Relaxed crystal structures

HeBa4Sc4O10 (P4/mmm), relaxed in r2SCAN:
{"group": "P4/mmm", "cell": {"a": 5.853, "c": 8.308}, "sites": [["Ba", "2f", 0, 0.5, 0], ["Ba", "2e", 0, 0.5, 0.5], ["Sc", "2g", 0, 0, 0.2643], ["Sc", "2h", 0.5, 0.5, 0.2627], ["O", "8r", 0.2501, 0.2501, 0.222], ["O", "1b", 0, 0, 0.5], ["O", "1d", 0.5, 0.5, 0.5], ["He", "1a", 0, 0, 0]]}

Ba2Sc2O5 (P4/mmm), relaxed in PBEsol:
{"group": "P4/mmm", "cell": {"a": 4.117, "c": 8.142}, "sites": [["Ba", "1c", 0.5, 0.5, 0], ["Ba", "1d", 0.5, 0.5, 0.5], ["Sc", "2g", 0, 0, 0.2599], ["O", "4i", 0, 0.5, 0.2196], ["O", "1b", 0, 0, 0.5]]}

Ba2Sc2O5 (Cmmm), relaxed in r2SCAN:
{"group": "Cmmm", "cell": {"a": 8.368, "b": 8.501, "c": 3.955}, "sites": [["Ba", "4j", 0, 0.2534, 0.5], ["Sc", "4g", 0.263, 0, 0], ["O", "2b", 0.5, 0, 0], ["O", "4e", 0.25, 0.25, 0], ["O", "4h", 0.1903, 0, 0.5]]}
